Relaxed surfaces of AcHf2N3 (P-3m1)

Miller indices refer to the conventional cell with roughly a = 3.3 Å, c = 8.7 Å. A slab's termination, or an adsorbate's site, needn't be the most stable one. Unless it was free, the lattice is the bulk crystal's, which may come from another functional.

A (01-11) slab (10 Ac, 20 Hf and 30 N atoms), relaxed in PBEsol:
60
Lattice="6.5992 0 0 -1.6498 9.1443 0 0 0 29.3721" pbc="T T F"
Ac 0.001 1.364 6.798
N 1.546 2.509 8.119
N 5.053 2.507 8.119
Hf 3.3 3.592 8.839
Hf -0.002 3.749 8.979
N 1.672 5.135 9.426
N 4.926 5.137 9.422
Hf 3.303 6.52 10.002
Hf -0.007 6.575 10.034
Ac 1.639 0.838 10.262
Ac 4.957 0.815 10.253
N 1.648 7.925 10.325
N 4.949 7.899 10.384
N 3.299 2.971 10.815
N -0.001 2.984 10.885
Hf 1.662 4.317 11.556
Hf 4.936 4.316 11.557
N 0 5.902 12.023
N 3.297 5.896 12.011
Hf 1.649 7.513 12.53
Hf 4.948 7.517 12.537
N 0.002 8.831 12.991
N 3.297 8.831 12.988
Ac 3.3 1.758 13.249
Ac -0.001 1.764 13.266
N 1.652 3.864 13.689
N 4.947 3.861 13.698
Hf 0.001 5.233 14.189
Hf 3.3 5.232 14.191
N 1.65 6.804 14.682
N 4.949 6.805 14.69
Hf -0.001 8.376 15.183
Hf 3.299 8.377 15.181
N -0.002 0.601 15.683
N 3.302 0.603 15.674
Ac 1.651 2.701 16.106
Ac 4.949 2.706 16.123
N -0.002 4.778 16.381
N 3.302 4.778 16.384
Hf 1.651 6.092 16.835
Hf 4.95 6.096 16.842
N 0 7.707 17.349
N 3.302 7.713 17.361
Hf -0.012 0.148 17.816
Hf 3.313 0.149 17.815
N 1.65 1.48 18.487
N 4.95 1.493 18.558
N 1.651 5.71 18.988
N 4.952 5.684 19.047
Ac 0.01 3.627 19.11
Ac 3.292 3.65 19.119
Hf 0.007 7.034 19.338
Hf 3.296 7.089 19.37
N 1.673 8.472 19.95
N 4.928 8.474 19.946
Hf 1.651 0.716 20.393
Hf 4.949 0.873 20.533
N 0.104 1.956 21.254
N 3.196 1.958 21.253
Ac 1.649 3.101 22.574

A (0001) slab (4 Ac, 8 Hf and 12 N atoms), relaxed in PBEsol:
24
Lattice="3.2996 0 0 0 5.715 0 0 0 33.1726" pbc="T T F"
Ac 0 0.179 8.147
N 1.65 4.83 9.753
N 0 1.854 9.892
Hf 0 3.794 10.844
Hf 1.65 1.013 10.983
N 1.65 2.886 12.236
N 0 5.692 12.245
Hf 0 1.907 13.584
Hf 1.65 4.75 13.558
N 1.65 0.957 14.666
N 0 3.811 14.667
Ac 1.65 2.858 16.587
Ac 0 5.714 16.586
N 0 1.901 18.507
N 1.65 4.762 18.506
Hf 1.65 0.951 19.589
Hf 0 3.823 19.614
N 1.65 2.88 20.927
N 0 5.686 20.936
Hf 0 1.845 22.19
Hf 1.65 4.778 22.328
N 1.65 1.004 23.281
N 0 3.742 23.419
Ac 1.65 2.679 25.025

A (01-12) slab (5 Ac, 10 Hf and 15 N atoms), relaxed in PBEsol:
30
Lattice="3.2996 0 0 0 10.3978 0 0 0 25.8708" pbc="T T F"
N 1.65 2.237 7.947
Ac 0 10.359 7.963
Hf 0 3.581 8.239
N 1.65 5.266 8.293
N 1.65 8.239 8.385
Hf 0 6.816 8.47
N 0 3.669 10.315
Ac 1.65 1.518 10.517
Hf 1.65 5.123 10.565
N 0 6.766 10.567
Hf 1.65 8.456 10.623
N 0 9.847 10.731
N 1.65 5.28 12.72
Ac 0 3.141 12.935
Hf 0 6.725 12.886
N 1.65 8.34 12.935
Hf 0 9.956 12.985
N 1.65 1.002 13.151
N 0 6.833 15.14
Hf 1.65 8.224 15.248
Hf 1.65 1.159 15.306
N 0 9.914 15.304
Ac 1.65 4.764 15.354
N 0 2.614 15.556
Hf 0 9.865 17.4
N 1.65 8.441 17.486
N 1.65 1.016 17.578
Hf 0 2.701 17.632
N 1.65 4.046 17.924
Ac 0 6.322 17.908

A (01-13) slab (12 Ac, 24 Hf and 36 N atoms), relaxed in PBEsol:
72
Lattice="6.5992 0 0 -1.6498 12.2041 0 0 0 28.0031" pbc="T T F"
Ac 4.947 11.576 7.655
N -0.063 10.082 8.629
N 3.363 10.078 8.626
Hf 1.65 8.812 8.927
Hf 4.949 8.608 8.994
N 0.018 7.192 9.064
N 3.282 7.193 9.065
N 0.005 4.176 9.293
N 3.295 4.178 9.29
Hf 4.951 5.523 9.341
Hf 1.648 5.588 9.324
Ac 4.939 2.03 9.694
Ac 1.655 2.052 9.677
N 4.952 12.17 10.406
N 1.65 12.196 10.597
Hf 0.023 10.813 10.691
Hf 3.28 10.808 10.698
N 1.651 9.124 10.998
N 4.948 9.113 11.019
N 1.649 6.022 11.349
Hf 0.011 7.503 11.329
Hf 3.288 7.5 11.33
N 4.949 6.017 11.361
Ac 0 3.942 11.957
Ac 3.3 3.943 11.951
N 1.65 1.951 12.575
N 4.949 1.951 12.57
Hf 0 0.53 12.666
Hf 3.299 0.548 12.709
N -0.009 11.139 12.996
N 3.309 11.14 12.983
Hf 1.647 9.549 13.257
Hf 4.954 9.54 13.271
N 0 8.095 13.402
N 3.301 8.096 13.401
Ac 1.649 6.019 14.003
Ac 4.95 6.024 14
N 0 3.948 14.601
N 3.298 3.947 14.602
Hf 1.646 2.503 14.732
Hf 4.952 2.494 14.746
N 0.009 0.904 15.007
N 3.29 0.904 15.02
Hf 0 11.514 15.337
Hf 3.3 11.495 15.294
N 1.65 10.093 15.433
N 4.95 10.092 15.428
Ac 0 8.102 16.046
Ac 3.3 8.101 16.052
N 1.65 6.026 16.642
Hf -0.011 4.54 16.674
Hf 3.311 4.543 16.673
N 4.95 6.021 16.654
N 1.651 2.931 16.984
N 4.948 2.919 17.005
Hf -0.023 1.23 17.312
Hf 3.319 1.235 17.305
N 3.299 12.051 17.406
N -0.002 12.078 17.597
Ac 1.661 10.013 18.309
Ac 4.944 9.992 18.326
Hf 1.648 6.52 18.662
Hf 4.951 6.455 18.679
N -0.005 7.867 18.71
N 3.304 7.865 18.713
N 3.317 4.85 18.938
N -0.018 4.851 18.939
Hf 1.65 3.435 19.009
Hf 4.949 3.232 19.076
N 0.063 1.962 19.374
N 3.237 1.965 19.377
Ac 1.652 0.467 20.348

A (10-11) slab (10 Ac, 20 Hf and 30 N atoms), relaxed in PBEsol:
60
Lattice="6.5992 0 0 1.6498 9.1443 0 0 0 29.4448" pbc="T T F"
Ac 4.944 1.213 7.778
Hf 1.655 4.544 8.164
Hf 4.947 4.677 8.21
N 3.253 5.613 8.996
N 6.647 5.607 8.975
N 3.398 0.632 9.538
N 6.496 0.627 9.533
N 4.949 3.186 9.512
N 1.652 3.233 9.585
Ac 1.642 7.363 10.294
Ac 4.959 7.406 10.35
Hf 1.642 1.316 10.516
Hf 3.299 4.138 10.785
Hf 6.601 4.141 10.784
Hf 4.949 1.393 10.869
N 1.648 4.977 11.916
N 4.95 4.975 11.92
N 3.289 2.333 12.082
N 6.614 2.334 12.079
N 6.597 8.812 12.135
N 3.301 8.873 12.077
Ac 3.298 6.47 13.309
Ac 6.601 6.48 13.327
Hf 3.277 0.471 13.372
Hf 6.619 0.47 13.369
Hf 1.651 3.293 13.375
Hf 4.95 3.322 13.424
N 3.3 4.061 14.635
N 6.599 4.055 14.636
N 1.648 1.436 14.716
N 4.951 1.458 14.728
N 1.65 7.983 14.809
N 4.949 7.977 14.81
Hf 3.299 8.716 16.021
Hf 3.322 2.422 16.072
Hf 6.579 2.423 16.076
Ac 1.648 5.558 16.117
Ac 4.951 5.568 16.136
Hf 6.598 8.744 16.07
N 1.652 3.226 17.31
N 3.311 0.561 17.363
N 6.584 0.56 17.366
N 4.948 3.165 17.368
N 3.299 7.063 17.525
N 6.601 7.061 17.528
Hf 1.65 1.501 18.575
Hf 1.648 7.897 18.661
Hf 4.95 7.9 18.66
Hf 4.958 1.577 18.929
Ac 3.29 4.632 19.094
Ac 6.607 4.675 19.151
N 3.201 2.262 19.907
N 6.703 2.266 19.912
N 6.597 8.805 19.86
N 3.3 8.852 19.933
N 4.995 6.425 20.449
N 1.602 6.431 20.47
Hf 3.302 7.361 21.235
Hf 6.594 7.493 21.281
Ac 1.656 1.681 21.667

A (01-13) slab (6 Ac, 12 Hf and 18 N atoms), relaxed in PBEsol with the first 12 atoms held:
36
Lattice="3.2996 0 0 -1.6498 12.2041 0 0 0 27.3305" pbc="T T F"
Ac 0 4.014 11.968
N 1.65 1.977 12.64
Hf 0 0.533 12.727
N 0 11.12 12.985
Hf 1.65 9.503 13.242
N 0 8.059 13.329
Ac 1.65 6.022 14.002
N 0 3.984 14.674
Hf 1.65 2.54 14.761
N 0 0.923 15.018
Hf 0 11.511 15.276
N 1.65 10.066 15.363
Ac 1.649 11.721 7.664
N 0 10.089 8.561
Hf 1.65 8.684 8.933
N 0 7.18 9.035
N 0 4.195 9.325
Hf 1.65 5.563 9.316
Ac 1.65 2.074 9.777
N 1.65 12.196 10.49
Hf 0 10.813 10.691
N 1.65 9.12 10.979
N 1.65 6.036 11.342
Hf 0 7.496 11.291
Ac 0 8.091 16.038
Hf 0 4.571 16.731
N 1.65 6.029 16.678
N 1.65 2.93 17.024
Hf 0 1.23 17.358
N 0 12.047 17.403
Ac 1.651 10.073 18.272
Hf 1.65 6.514 18.696
N 0 7.913 18.717
N 0 4.894 18.96
Hf 1.65 3.248 19.107
N 0 2.009 19.271
